Relaxed structures from a DFT study of Al(NMe2)3 adsorbed on α-cristobalite SiO2(101) with 4.9 single silanols per nm²

They can include metastable forms and reference structures, such as a clean host or a free molecule. Learned potentials proposed many of the starting structures, and made any amorphous part.

A slab (AlC6H34N3O64Si32), relaxed in r2SCAN+rVV10 with the first 40 atoms held:
140
Lattice="12.8567 0 0 -2.0524 12.6918 0 0 0 32" pbc="T T F"
H 7.08 2.814 5
H 3.353 5.987 5
H -0.375 9.16 5
H 8.755 12.333 5
H 1.73 0.184 5.474
H 10.859 3.357 5.474
H 7.132 6.53 5.474
H 3.405 9.703 5.474
O 5.86 1.102 6.332
O 2.133 4.275 6.332
O 11.262 7.448 6.332
O 7.535 10.621 6.332
Si 6.589 2.542 6.355
Si 2.862 5.715 6.355
Si -0.866 8.888 6.355
Si 8.264 12.061 6.355
Si 2.254 0.294 6.843
O 9.267 0.518 6.773
Si 11.383 3.467 6.843
O 5.539 3.691 6.773
Si 7.656 6.64 6.843
O 1.812 6.864 6.773
Si 3.929 9.813 6.843
O 10.941 10.037 6.773
O 0 2.816 6.898
O 9.129 5.989 6.898
O 5.402 9.162 6.898
O 1.675 12.335 6.898
Si 5.232 0.017 7.345
O 2.383 1.84 7.29
Si 1.505 3.19 7.345
O 11.512 5.013 7.29
Si 10.634 6.363 7.345
O 7.785 8.186 7.29
Si 6.907 9.536 7.345
O 4.058 11.358 7.29
O 7.806 2.577 7.414
O 4.078 5.75 7.414
O 0.351 8.923 7.414
O 9.48 12.096 7.414
Si 9.11 1.722 7.845
Si 5.379 4.892 7.847
Si 10.773 11.235 7.848
O 10.407 2.679 7.865
O 6.679 5.851 7.862
Si 1.651 8.065 7.857
O 2.955 9.02 7.862
O -0.777 12.186 7.866
O 5.245 0.655 8.829
O 1.542 3.806 8.838
O 10.668 7.005 8.823
O 6.908 10.179 8.831
O 8.949 1.139 9.346
O 5.208 4.294 9.333
O 10.499 10.641 9.321
O 1.48 7.495 9.359
O 9.217 5.324 10.219
O 1.76 11.65 10.202
Si 4.55 0.39 10.265
O 0.108 2.128 10.258
Si 0.898 3.544 10.292
Si 10.006 6.738 10.262
O 5.5 8.5 10.268
Si 6.288 9.908 10.29
O 3.564 1.602 10.643
O -0.124 4.755 10.624
O 8.977 7.931 10.613
O 5.265 11.099 10.702
Si 11.079 10.801 10.823
Si 9.463 1.363 10.863
Si 5.689 4.504 10.862
Si 1.953 7.705 10.898
O -0.317 10.139 10.888
O 10.91 0.723 11.143
O 7.165 3.887 11.113
O 3.425 7.085 11.144
O 9.565 2.922 11.249
O 5.817 6.071 11.225
O -1.632 12.36 11.211
O 2.062 9.262 11.3
Si 1.17 10.622 11.334
O 5.745 0.412 11.38
Si 12.476 1.056 11.377
O 2.032 3.545 11.442
Si 8.705 4.285 11.357
O 11.164 6.739 11.391
Si 4.976 7.438 11.386
O 7.465 9.943 11.399
Si 5.048 12.33 11.702
O 8.383 0.596 11.808
Si 3.379 2.716 11.824
O 4.641 3.739 11.809
Si -0.359 5.894 11.751
O 0.903 6.899 11.836
Si 8.777 9.061 11.755
O 10.064 10.033 11.831
O 1.164 11.364 12.733
O 8.919 4.963 12.826
O -0.136 1.678 12.861
O 5.214 8.07 12.867
H 0.763 1.593 13.207
H 6.609 2 13.222
H 9.826 4.925 13.164
O -0.714 5.198 13.183
H 6.128 8.072 13.18
O 8.416 8.354 13.178
O 3.169 2.07 13.273
H 8.787 7.48 13.342
O 4.784 11.759 13.263
H -0.249 4.385 13.404
H 1.763 11.196 13.575
H 5.484 11.209 13.66
H 3.964 1.654 13.774
C 6.268 2.259 14.224
H 5.808 3.251 14.157
H 3.663 9.384 14.359
H 1.945 9 14.47
N 5.293 1.281 14.726
H 8.669 0.315 14.909
H 7.146 2.35 14.88
C 2.756 9.578 14.933
N 2.424 11.004 14.931
Al 3.811 12.213 14.868
H 0.413 10.574 15.386
H 0.856 12.268 15.545
C 1.212 11.251 15.712
H 4.266 2.708 15.909
H 2.904 9.185 15.947
N 5.217 11.799 15.93
C 6.492 12.489 15.865
C 4.813 1.765 16.03
H 7.335 11.79 15.973
H 4.132 1.048 16.493
H 8.656 0.552 16.66
H 5.639 1.947 16.733
H 1.364 11.096 16.789
C 5.069 11.1 17.189
H 5.832 10.316 17.31
H 4.091 10.62 17.253
H 5.166 11.776 18.053

A slab (AlC6H34N3O64Si32), relaxed in r2SCAN+rVV10 with the first 40 atoms held:
140
Lattice="12.8567 0 0 -2.0524 12.6918 0 0 0 32" pbc="T T F"
H 7.08 2.814 5
H 3.353 5.987 5
H -0.375 9.16 5
H 8.755 12.333 5
H 1.73 0.184 5.474
H 10.859 3.357 5.474
H 7.132 6.53 5.474
H 3.405 9.703 5.474
O 5.86 1.102 6.332
O 2.133 4.275 6.332
O 11.262 7.448 6.332
O 7.535 10.621 6.332
Si 6.589 2.542 6.355
Si 2.862 5.715 6.355
Si -0.866 8.888 6.355
Si 8.264 12.061 6.355
Si 2.254 0.294 6.843
O 9.267 0.518 6.773
Si 11.383 3.467 6.843
O 5.539 3.691 6.773
Si 7.656 6.64 6.843
O 1.812 6.864 6.773
Si 3.929 9.813 6.843
O 10.941 10.037 6.773
O 0 2.816 6.898
O 9.129 5.989 6.898
O 5.402 9.162 6.898
O 1.675 12.335 6.898
Si 5.232 0.017 7.345
O 2.383 1.84 7.29
Si 1.505 3.19 7.345
O 11.512 5.013 7.29
Si 10.634 6.363 7.345
O 7.785 8.186 7.29
Si 6.907 9.536 7.345
O 4.058 11.358 7.29
O 7.806 2.577 7.414
O 4.078 5.75 7.414
O 0.351 8.923 7.414
O 9.48 12.096 7.414
Si 9.106 1.72 7.851
O 10.406 2.675 7.866
Si 5.375 4.892 7.864
O 6.682 5.842 7.865
Si 1.648 8.073 7.865
O 2.965 9.009 7.861
Si 10.776 11.236 7.851
O -0.778 12.191 7.863
O 5.308 0.637 8.827
O 1.519 3.823 8.828
O 10.651 6.981 8.833
O 6.965 10.158 8.828
O 10.526 10.652 9.332
O 8.916 1.149 9.355
O 5.162 4.37 9.385
O 1.428 7.603 9.398
O 1.739 11.62 10.13
Si 4.566 0.336 10.228
O 0.014 2.181 10.233
O 9.172 5.313 10.245
O 5.516 8.426 10.202
Si 6.277 9.858 10.241
Si 0.845 3.574 10.268
Si 9.964 6.73 10.264
O 3.578 1.581 10.499
O 5.212 11.042 10.536
O -0.132 4.813 10.612
O 8.943 7.941 10.584
Si 9.365 1.344 10.898
Si 5.572 4.517 10.948
Si 1.855 7.833 10.95
Si 11.035 10.856 10.857
O -0.357 10.24 11.038
O 10.835 0.769 11.185
O 7.07 3.969 11.186
O 3.333 7.207 11.158
O -1.716 12.427 11.221
O 9.408 2.899 11.321
O 5.725 0.322 11.386
Si 12.396 1.123 11.376
O 2 3.524 11.396
Si 8.626 4.308 11.402
O 5.623 6.069 11.427
O 11.105 6.745 11.408
Si 4.886 7.501 11.384
O 7.394 9.906 11.408
Si 1.136 10.784 11.427
O 1.972 9.361 11.452
Si 5.015 12.185 11.649
Si 3.301 2.608 11.72
Si 8.738 9.056 11.744
O 8.322 0.481 11.803
Si -0.4 5.926 11.759
O 9.984 10.076 11.822
O 4.554 3.641 11.854
O 0.825 6.972 11.863
O 1.249 11.703 12.702
O -0.183 1.786 12.84
O 5.104 8.35 12.785
H 3.069 0.73 12.913
O 8.877 5.016 12.852
H 4.862 10.287 12.919
O 2.958 1.719 13.034
H 0.739 1.722 13.137
O 4.838 11.263 13.057
H 9.785 4.968 13.182
O -0.729 5.183 13.174
H 8.722 7.399 13.25
H 5.976 8.263 13.2
O 8.426 8.313 13.158
H -0.359 4.303 13.306
H 6.636 2.485 13.428
H 5.177 1.659 13.967
H 2.186 11.648 13.961
H 8.824 1.808 14.334
C 6.159 2.002 14.293
H 6.924 10.255 14.319
H 2.909 9.444 14.396
N 6.961 0.912 14.802
Al 4.543 11.861 14.818
N 2.641 11.479 14.918
H 1.302 9.847 15.027
H 6.006 2.784 15.052
C 2.372 10.035 15.138
C 8.282 1.371 15.187
C 6.695 10.031 15.363
H 6.622 8.936 15.463
H 8.882 0.546 15.579
H 4.1 0.664 15.681
H 0.797 12.097 15.746
N 5.486 10.696 15.792
C 1.863 12.301 15.871
H 8.226 2.146 15.966
H 7.572 10.339 15.953
H 2.703 9.736 16.131
H 2.154 12.066 16.895
C 5.224 10.47 17.195
H 5.071 9.403 17.419
H 4.327 11.006 17.521
H 6.053 10.816 17.833

A slab (AlC6H34N3O64Si32), relaxed in r2SCAN+rVV10 with the first 40 atoms held:
140
Lattice="12.8567 0 0 -2.0524 12.6918 0 0 0 32" pbc="T T F"
H 7.08 2.814 5
H 3.353 5.987 5
H -0.375 9.16 5
H 8.755 12.333 5
H 1.73 0.184 5.474
H 10.859 3.357 5.474
H 7.132 6.53 5.474
H 3.405 9.703 5.474
O 5.86 1.102 6.332
O 2.133 4.275 6.332
O 11.262 7.448 6.332
O 7.535 10.621 6.332
Si 6.589 2.542 6.355
Si 2.862 5.715 6.355
Si -0.866 8.888 6.355
Si 8.264 12.061 6.355
Si 2.254 0.294 6.843
O 9.267 0.518 6.773
Si 11.383 3.467 6.843
O 5.539 3.691 6.773
Si 7.656 6.64 6.843
O 1.812 6.864 6.773
Si 3.929 9.813 6.843
O 10.941 10.037 6.773
O 0 2.816 6.898
O 9.129 5.989 6.898
O 5.402 9.162 6.898
O 1.675 12.335 6.898
Si 5.232 0.017 7.345
O 2.383 1.84 7.29
Si 1.505 3.19 7.345
O 11.512 5.013 7.29
Si 10.634 6.363 7.345
O 7.785 8.186 7.29
Si 6.907 9.536 7.345
O 4.058 11.358 7.29
O 7.806 2.577 7.414
O 4.078 5.75 7.414
O 0.351 8.923 7.414
O 9.48 12.096 7.414
Si 1.645 8.062 7.846
Si 10.784 11.24 7.849
Si 9.102 1.717 7.868
O 10.408 2.672 7.862
Si 5.377 4.899 7.862
O 6.687 5.843 7.862
O 2.952 9.012 7.865
O -0.777 12.201 7.863
O 5.244 0.646 8.829
O 1.5 3.816 8.834
O 10.663 7.003 8.822
O 6.986 10.153 8.823
O 1.38 7.462 9.319
O 8.906 1.187 9.384
O 5.17 4.432 9.397
O 10.637 10.656 9.354
O 9.209 5.296 10.213
Si 9.968 6.724 10.237
O 5.389 8.573 10.203
Si 6.203 9.974 10.216
Si 4.581 0.427 10.284
O -0.015 2.197 10.263
Si 0.811 3.592 10.27
O 1.657 11.746 10.263
O 5.258 11.244 10.42
O 8.903 7.915 10.534
O 3.613 1.692 10.588
O -0.188 4.821 10.601
Si 1.872 7.702 10.84
Si 5.586 4.671 10.949
Si 11.063 10.898 10.898
Si 9.283 1.349 10.957
O 3.337 7.068 11.031
O 10.781 0.793 11.229
O 7.058 4.063 11.201
O 2.014 9.273 11.159
O -0.339 10.327 11.274
O -1.761 12.463 11.268
O 5.711 0.379 11.425
Si 12.334 1.159 11.408
O 9.359 2.918 11.384
O 1.958 3.587 11.41
Si 8.62 4.346 11.402
O 5.696 6.227 11.404
O 11.095 6.795 11.393
Si 4.825 7.599 11.384
O 7.364 9.925 11.377
Si 1.24 10.667 11.408
Si 8.712 9.089 11.609
Si 3.323 2.782 11.748
Si -0.428 5.942 11.746
O 0.827 6.955 11.831
O 9.964 10.075 11.781
Si 4.955 12.124 11.784
O 8.26 0.512 11.874
O 4.53 3.853 11.863
O 8.867 5.163 12.807
O 4.936 8.389 12.791
H 4.74 9.367 12.824
O -0.248 1.818 12.876
O 1.621 11.249 12.875
H 8.46 7.303 13.031
O 4.715 11.156 13
O 8.49 8.281 13.071
H 2.576 11.203 13.086
H 0.673 1.79 13.172
O 2.998 2.033 13.159
H 9.769 5.125 13.158
O -0.787 5.228 13.167
H 3.464 1.21 13.343
H -0.4 4.364 13.343
H -1.133 8.887 13.844
H 6.53 10.158 13.758
H 8.256 11.83 13.773
H -1.625 11.284 14.327
H 6.647 12.35 14.319
H 6.336 7.089 14.521
N 7.054 10.303 14.631
C 7.503 11.72 14.554
H 10.763 7.637 14.657
C 11.183 8.642 14.772
Al 8.503 8.97 14.84
N 10.145 9.624 15.069
H 7.13 5.673 15.224
C 10.738 10.928 15.247
C 6.841 6.716 15.418
H 5.226 10.883 15.506
H 10.003 11.675 15.539
H 7.929 12.009 15.513
H -0.932 8.588 15.581
H 5.617 9.156 15.676
C 6.022 10.164 15.698
N 7.987 7.535 15.76
H -1.345 10.906 16.028
H 6.094 6.698 16.227
H 6.485 10.346 16.667
H 9.012 6.024 16.829
C 8.658 7.059 16.95
H 9.523 7.684 17.179
H 7.993 7.068 17.828

A slab (AlC6H34N3O64Si32), relaxed in r2SCAN+rVV10 with the first 40 atoms held:
140
Lattice="12.8567 0 0 -2.0524 12.6918 0 0 0 32" pbc="T T F"
H 7.08 2.814 5
H 3.353 5.987 5
H -0.375 9.16 5
H 8.755 12.333 5
H 1.73 0.184 5.474
H 10.859 3.357 5.474
H 7.132 6.53 5.474
H 3.405 9.703 5.474
O 5.86 1.102 6.332
O 2.133 4.275 6.332
O 11.262 7.448 6.332
O 7.535 10.621 6.332
Si 6.589 2.542 6.355
Si 2.862 5.715 6.355
Si -0.866 8.888 6.355
Si 8.264 12.061 6.355
Si 2.254 0.294 6.843
O 9.267 0.518 6.773
Si 11.383 3.467 6.843
O 5.539 3.691 6.773
Si 7.656 6.64 6.843
O 1.812 6.864 6.773
Si 3.929 9.813 6.843
O 10.941 10.037 6.773
O 0 2.816 6.898
O 9.129 5.989 6.898
O 5.402 9.162 6.898
O 1.675 12.335 6.898
Si 5.232 0.017 7.345
O 2.383 1.84 7.29
Si 1.505 3.19 7.345
O 11.512 5.013 7.29
Si 10.634 6.363 7.345
O 7.785 8.186 7.29
Si 6.907 9.536 7.345
O 4.058 11.358 7.29
O 7.806 2.577 7.414
O 4.078 5.75 7.414
O 0.351 8.923 7.414
O 9.48 12.096 7.414
Si 9.101 1.718 7.85
O 10.408 2.668 7.866
Si 5.38 4.893 7.851
O 6.681 5.85 7.863
Si 1.65 8.064 7.854
O 2.953 9.019 7.863
Si 10.779 11.238 7.855
O -0.774 12.191 7.864
O 5.234 0.66 8.824
O 1.539 3.804 8.835
O 10.674 7.004 8.823
O 6.941 10.175 8.825
O 8.858 1.152 9.344
O 5.205 4.329 9.354
O 1.457 7.492 9.353
O 10.579 10.677 9.357
O 9.241 5.304 10.215
O 5.455 8.523 10.221
Si 4.578 0.425 10.276
O 0.083 2.151 10.277
Si 0.884 3.558 10.286
Si 10.005 6.733 10.258
Si 6.262 9.926 10.262
O 1.748 11.694 10.265
O 3.568 1.632 10.63
O -0.132 4.78 10.592
O 8.968 7.926 10.589
O 5.258 11.141 10.598
Si 9.369 1.33 10.867
Si 5.68 4.554 10.886
Si 1.927 7.701 10.89
Si 11.045 10.873 10.898
O 10.831 0.677 11.028
O 7.152 3.942 11.14
O 3.403 7.094 11.132
O -0.336 10.267 11.128
O 9.509 2.889 11.276
O 5.8 6.123 11.258
O 2.037 9.266 11.268
O -1.719 12.427 11.32
O 5.762 0.443 11.377
Si 12.35 1.119 11.381
O 2.031 3.578 11.424
Si 8.705 4.286 11.366
O 11.154 6.751 11.397
Si 4.945 7.487 11.366
O 7.415 9.909 11.4
Si 1.208 10.648 11.387
Si -0.373 5.892 11.744
Si 8.741 9.046 11.738
Si 5.01 12.257 11.746
Si 3.384 2.759 11.791
O 4.624 3.793 11.833
O 0.882 6.907 11.84
O 10.001 10.053 11.83
O 8.342 0.554 11.852
O 12.482 1.85 12.813
O 8.949 4.998 12.818
O 5.158 8.19 12.825
O 1.384 11.313 12.86
H 9.867 4.993 13.124
H -0.348 4.249 13.249
O -0.713 5.139 13.151
H 8.713 7.377 13.23
H 6.056 8.147 13.179
O 8.425 8.295 13.152
H 2.29 11.424 13.178
O 4.652 11.525 13.155
H 2.812 1.263 13.343
O 3.296 2.089 13.259
H 4.972 10.623 13.272
H 11.991 1.465 13.611
H -1.104 10.666 13.873
H 10.412 2.969 14.144
H -1.414 12.385 14.132
H 9.269 1.622 14.216
C -1.36 11.416 14.632
C 10.059 2.138 14.767
N 11.161 1.226 15.07
H 10.45 8.99 15.138
H 7.525 9.563 15.056
H 5.826 10.065 15.101
N 10.247 11.091 15.291
H -0.523 11.444 15.344
Al 8.823 12.139 15.342
H -0.248 2.751 15.355
C 6.795 10.147 15.617
H 9.62 2.573 15.673
N 7.205 11.531 15.736
H 5.259 12.36 15.727
C 12.18 1.892 15.886
C 10.306 9.774 15.895
H 0.139 1.203 16.114
C 6.165 12.339 16.348
H 9.39 9.55 16.443
H 8.551 0.676 16.49
H 6.657 9.675 16.601
H 11.144 9.705 16.603
H 11.765 2.263 16.832
H 5.885 11.943 17.334

A slab (AlC6H34N3O64Si32), relaxed in r2SCAN+rVV10 with the first 40 atoms held:
140
Lattice="12.8567 0 0 -2.0524 12.6918 0 0 0 32" pbc="T T F"
H 7.08 2.814 5
H 3.353 5.987 5
H -0.375 9.16 5
H 8.755 12.333 5
H 1.73 0.184 5.474
H 10.859 3.357 5.474
H 7.132 6.53 5.474
H 3.405 9.703 5.474
O 5.86 1.102 6.332
O 2.133 4.275 6.332
O 11.262 7.448 6.332
O 7.535 10.621 6.332
Si 6.589 2.542 6.355
Si 2.862 5.715 6.355
Si -0.866 8.888 6.355
Si 8.264 12.061 6.355
Si 2.254 0.294 6.843
O 9.267 0.518 6.773
Si 11.383 3.467 6.843
O 5.539 3.691 6.773
Si 7.656 6.64 6.843
O 1.812 6.864 6.773
Si 3.929 9.813 6.843
O 10.941 10.037 6.773
O 0 2.816 6.898
O 9.129 5.989 6.898
O 5.402 9.162 6.898
O 1.675 12.335 6.898
Si 5.232 0.017 7.345
O 2.383 1.84 7.29
Si 1.505 3.19 7.345
O 11.512 5.013 7.29
Si 10.634 6.363 7.345
O 7.785 8.186 7.29
Si 6.907 9.536 7.345
O 4.058 11.358 7.29
O 7.806 2.577 7.414
O 4.078 5.75 7.414
O 0.351 8.923 7.414
O 9.48 12.096 7.414
Si 1.642 8.063 7.844
Si 9.107 1.72 7.853
O 10.409 2.675 7.864
Si 5.377 4.894 7.857
O 6.682 5.846 7.863
O 2.952 9.011 7.868
Si 10.782 11.239 7.851
O -0.775 12.196 7.863
O 5.269 0.643 8.83
O 1.545 3.832 8.823
O 10.67 7.007 8.821
O 6.918 10.144 8.843
O 1.354 7.474 9.318
O 8.931 1.159 9.359
O 5.192 4.342 9.366
O 10.606 10.665 9.351
O 0.121 2.127 10.213
O 9.228 5.325 10.223
O 1.789 11.64 10.241
Si 4.624 0.366 10.279
Si 0.888 3.552 10.262
Si 10.013 6.741 10.262
O 5.496 8.482 10.304
Si 6.278 9.896 10.306
O 3.592 1.564 10.62
O -0.153 4.734 10.615
O 8.994 7.94 10.614
O 5.274 11.113 10.653
Si 1.92 7.623 10.821
Si 9.42 1.363 10.891
Si 5.66 4.535 10.907
O 3.382 6.96 10.886
Si -1.743 10.858 10.877
O 10.897 0.758 11.126
O 7.144 3.94 11.133
O -0.276 10.235 11.103
O 2.077 9.175 11.245
O 9.521 2.927 11.289
O -1.634 12.42 11.276
O 5.786 0.391 11.402
Si 12.448 1.11 11.364
O 2.044 3.561 11.395
Si 8.69 4.307 11.371
O 5.742 6.082 11.358
O 11.176 6.745 11.387
Si 4.852 7.443 11.38
O 7.465 9.92 11.413
Si 1.283 10.58 11.366
O 8.387 0.572 11.845
Si 3.366 2.698 11.753
O 4.635 3.693 11.839
Si -0.373 5.867 11.75
O 0.912 6.847 11.831
Si 8.8 9.075 11.752
O 10.06 10.082 11.828
Si 5.074 12.256 11.788
O -0.18 1.815 12.821
O 8.905 5.027 12.825
O 4.81 8.12 12.813
O 1.597 11.24 12.813
H 0.729 1.777 13.151
O 3.02 1.98 13.177
H 9.814 5.005 13.158
O -0.724 5.154 13.174
H 8.641 7.401 13.207
O 8.593 8.365 13.206
H 3.427 1.12 13.334
H -0.401 4.254 13.298
O 4.935 11.602 13.268
H 2.167 10.69 13.421
H 4.156 11.045 13.432
H 4.56 5.596 13.802
H 1.632 8.235 13.992
H 6.665 9.169 14.143
Al 4.351 8.415 14.45
H 0.875 9.677 14.684
N 3.004 9.71 14.688
C 4.211 5.568 14.835
C 1.716 8.981 14.784
H 3.295 4.955 14.854
H 6.761 6.976 14.993
N 6.19 9.014 15.036
N 3.982 6.899 15.342
H 6.068 11.094 15.322
H 4.968 5.02 15.424
C 6.868 7.84 15.646
H 1.605 8.462 15.743
H 3.928 11.335 15.686
H 2.168 11.381 15.674
H 7.927 8.062 15.792
C 3.036 10.714 15.756
C 6.415 10.218 15.864
H 7.48 10.327 16.084
H 6.394 7.612 16.599
C 3.541 6.875 16.712
H 2.584 6.34 16.837
H 5.869 10.119 16.802
H 2.999 10.27 16.762
H 3.397 7.888 17.102
H 4.267 6.371 17.376

A slab (AlC6H34N3O64Si32), relaxed in r2SCAN+rVV10 with the first 40 atoms held:
140
Lattice="12.8567 0 0 -2.0524 12.6918 0 0 0 32" pbc="T T F"
H 7.08 2.814 5
H 3.353 5.987 5
H -0.375 9.16 5
H 8.755 12.333 5
H 1.73 0.184 5.474
H 10.859 3.357 5.474
H 7.132 6.53 5.474
H 3.405 9.703 5.474
O 5.86 1.102 6.332
O 2.133 4.275 6.332
O 11.262 7.448 6.332
O 7.535 10.621 6.332
Si 6.589 2.542 6.355
Si 2.862 5.715 6.355
Si -0.866 8.888 6.355
Si 8.264 12.061 6.355
Si 2.254 0.294 6.843
O 9.267 0.518 6.773
Si 11.383 3.467 6.843
O 5.539 3.691 6.773
Si 7.656 6.64 6.843
O 1.812 6.864 6.773
Si 3.929 9.813 6.843
O 10.941 10.037 6.773
O 0 2.816 6.898
O 9.129 5.989 6.898
O 5.402 9.162 6.898
O 1.675 12.335 6.898
Si 5.232 0.017 7.345
O 2.383 1.84 7.29
Si 1.505 3.19 7.345
O 11.512 5.013 7.29
Si 10.634 6.363 7.345
O 7.785 8.186 7.29
Si 6.907 9.536 7.345
O 4.058 11.358 7.29
O 7.806 2.577 7.414
O 4.078 5.75 7.414
O 0.351 8.923 7.414
O 9.48 12.096 7.414
Si 9.101 1.717 7.851
O 10.404 2.672 7.864
Si 5.378 4.893 7.851
O 6.679 5.849 7.865
Si 1.647 8.065 7.864
O 2.955 9.015 7.865
Si 10.778 11.246 7.865
O -0.763 12.182 7.861
O 5.29 0.638 8.828
O 1.58 3.81 8.827
O 10.648 6.996 8.828
O 6.923 10.154 8.833
O 8.851 1.133 9.332
O 5.189 4.322 9.355
O 1.435 7.541 9.384
O 10.559 10.776 9.398
O 0.063 2.101 10.13
Si 4.601 0.339 10.241
Si 0.838 3.509 10.227
O 9.141 5.355 10.233
O 5.441 8.488 10.245
O 1.787 11.6 10.202
Si 9.973 6.747 10.268
Si 6.236 9.904 10.263
O 3.537 1.525 10.535
O -0.15 4.755 10.498
O 8.996 7.986 10.611
O 5.216 11.116 10.583
Si 9.359 1.338 10.857
Si 5.637 4.518 10.898
Si 1.844 7.689 10.948
O 10.824 0.721 11.038
Si 10.984 11.006 10.95
O 9.465 2.909 11.22
O 7.106 3.942 11.186
O 3.341 7.141 11.188
O -0.395 10.381 11.162
O 5.681 6.074 11.318
O 5.718 0.388 11.408
Si 12.317 1.265 11.427
O 1.996 3.494 11.387
Si 8.667 4.296 11.376
O 11.128 6.697 11.396
Si 4.897 7.482 11.402
O 1.895 9.242 11.424
O 7.376 9.918 11.408
Si 1.159 10.674 11.385
O -1.757 12.535 11.452
Si 3.339 2.668 11.649
Si -0.428 5.781 11.72
Si 5.01 12.23 11.743
O 8.308 0.559 11.822
O 4.593 3.657 11.803
Si 8.728 9.099 11.759
O 0.824 6.814 11.854
O 9.953 10.146 11.862
O 12.429 2.185 12.702
O 8.946 4.96 12.84
O 1.381 11.521 12.787
H 3.194 0.769 12.92
H 12.196 3.903 12.912
O 5.149 8.189 12.853
O -0.772 4.891 13.033
O 3.166 1.745 13.057
H 9.867 4.895 13.137
H 6.057 8.139 13.183
O 8.4 8.355 13.173
H 4.997 10.573 13.25
H 2.253 11.433 13.198
O 4.697 11.485 13.157
H 8.77 7.475 13.305
H 2.89 5.657 13.437
H 0.51 2.122 13.96
H 1.436 4.822 13.975
H 5.263 0.76 14.32
H 5.082 4.988 14.345
C 2.416 5.17 14.302
H -0.804 12.609 14.375
Al 2.866 2.338 14.82
N 3.222 4.083 14.81
N 0.967 1.945 14.915
H 12.495 0.304 15.006
C 0.707 0.498 15.121
H 2.258 5.951 15.061
C 4.541 4.548 15.198
C 5.033 0.528 15.362
H 2.922 12.123 15.455
H 5.144 3.725 15.589
H 0.36 3.813 15.692
N 3.815 1.175 15.789
H 11.977 2.542 15.753
C 0.185 2.754 15.876
H 5.905 0.844 15.957
H 4.481 5.322 15.977
H 1.038 0.192 16.113
H 0.481 2.516 16.898
C 3.549 0.936 17.189
H 1.357 12.557 17.406
H 2.643 1.457 17.515
H 4.37 1.289 17.834

A slab (AlC6H34N3O64Si32), relaxed in r2SCAN+rVV10 with the first 40 atoms held:
140
Lattice="12.8567 0 0 -2.0524 12.6918 0 0 0 32" pbc="T T F"
H 7.08 2.814 5
H 3.353 5.987 5
H -0.375 9.16 5
H 8.755 12.333 5
H 1.73 0.184 5.474
H 10.859 3.357 5.474
H 7.132 6.53 5.474
H 3.405 9.703 5.474
O 5.86 1.102 6.332
O 2.133 4.275 6.332
O 11.262 7.448 6.332
O 7.535 10.621 6.332
Si 6.589 2.542 6.355
Si 2.862 5.715 6.355
Si -0.866 8.888 6.355
Si 8.264 12.061 6.355
Si 2.254 0.294 6.843
O 9.267 0.518 6.773
Si 11.383 3.467 6.843
O 5.539 3.691 6.773
Si 7.656 6.64 6.843
O 1.812 6.864 6.773
Si 3.929 9.813 6.843
O 10.941 10.037 6.773
O 0 2.816 6.898
O 9.129 5.989 6.898
O 5.402 9.162 6.898
O 1.675 12.335 6.898
Si 5.232 0.017 7.345
O 2.383 1.84 7.29
Si 1.505 3.19 7.345
O 11.512 5.013 7.29
Si 10.634 6.363 7.345
O 7.785 8.186 7.29
Si 6.907 9.536 7.345
O 4.058 11.358 7.29
O 7.806 2.577 7.414
O 4.078 5.75 7.414
O 0.351 8.923 7.414
O 9.48 12.096 7.414
Si 10.775 11.238 7.85
Si 9.107 1.72 7.852
O 10.407 2.678 7.862
Si 5.377 4.888 7.851
O 6.677 5.847 7.865
Si 1.654 8.068 7.861
O 2.956 9.021 7.861
O -0.776 12.189 7.865
O 5.268 0.671 8.811
O 1.521 3.829 8.827
O 10.674 7.006 8.821
O 6.895 10.161 8.835
O 5.181 4.277 9.335
O 10.526 10.669 9.341
O 8.933 1.159 9.356
O 1.504 7.534 9.386
Si 4.569 0.432 10.24
O 9.138 5.385 10.21
Si 9.961 6.779 10.24
O 1.714 11.717 10.192
O 0.035 2.197 10.256
Si 0.846 3.601 10.27
O 5.411 8.586 10.332
Si 6.223 9.991 10.291
O 3.543 1.651 10.524
O 8.958 8.009 10.535
O -0.149 4.835 10.594
O 5.253 11.231 10.614
Si 9.373 1.405 10.896
Si 5.623 4.514 10.873
Si 1.905 7.784 10.941
Si 11.031 10.879 10.864
O -0.355 10.26 11.033
O 10.835 0.791 11.193
O 9.505 2.983 11.237
O 7.105 3.945 11.162
O 5.711 6.096 11.175
O -1.712 12.444 11.245
O 3.364 7.184 11.303
O 2.001 9.346 11.332
O 5.709 0.477 11.378
Si 12.392 1.143 11.391
O 1.996 3.601 11.409
Si 8.65 4.342 11.358
O 11.094 6.777 11.396
Si 4.939 7.486 11.426
O 7.411 9.981 11.399
Si 1.159 10.735 11.367
Si 3.32 2.715 11.723
Si -0.414 5.948 11.741
Si 8.727 9.1 11.707
O 8.295 0.676 11.842
O 4.576 3.736 11.831
O 0.821 6.986 11.847
O 9.999 10.088 11.841
Si 4.988 12.333 11.789
O 8.894 5.051 12.814
O 1.282 11.533 12.757
O -0.192 1.805 12.859
O 5.342 8.014 12.926
H 3.23 0.959 13.097
O 3.007 1.906 13.102
H 9.803 4.997 13.142
H 6.306 8.049 13.052
O 8.376 8.297 13.094
H 0.731 1.774 13.153
O -0.747 5.21 13.157
H 8.722 7.397 13.165
O 4.78 11.632 13.191
H -0.375 4.332 13.294
H 1.841 11.159 13.566
H 3.076 8.805 13.896
H 6.968 10.643 14.077
H 1.341 8.952 14.172
H 7.475 1.246 14.447
C 2.328 9.167 14.604
H 5.245 9.152 14.636
N 2.492 10.599 14.849
Al 4.174 11.384 14.781
C 6.817 10.362 15.116
N 5.414 9.916 15.296
H 7.515 9.568 15.386
H 0.476 10.885 15.41
C 7.131 1.309 15.481
H 2.405 8.574 15.526
H 6.459 2.177 15.557
H 6.982 11.234 15.749
C 1.486 11.068 15.799
N 6.473 0.083 15.886
H 1.596 12.14 15.966
H 8.009 1.527 16.111
C 5.194 9.423 16.669
H 4.159 9.107 16.785
H 1.562 10.559 16.771
H 5.856 8.585 16.896
C 6.042 0.15 17.261
H 5.331 0.974 17.435
H 5.397 10.236 17.366
H 3.494 11.918 17.57
H 6.888 0.317 17.949
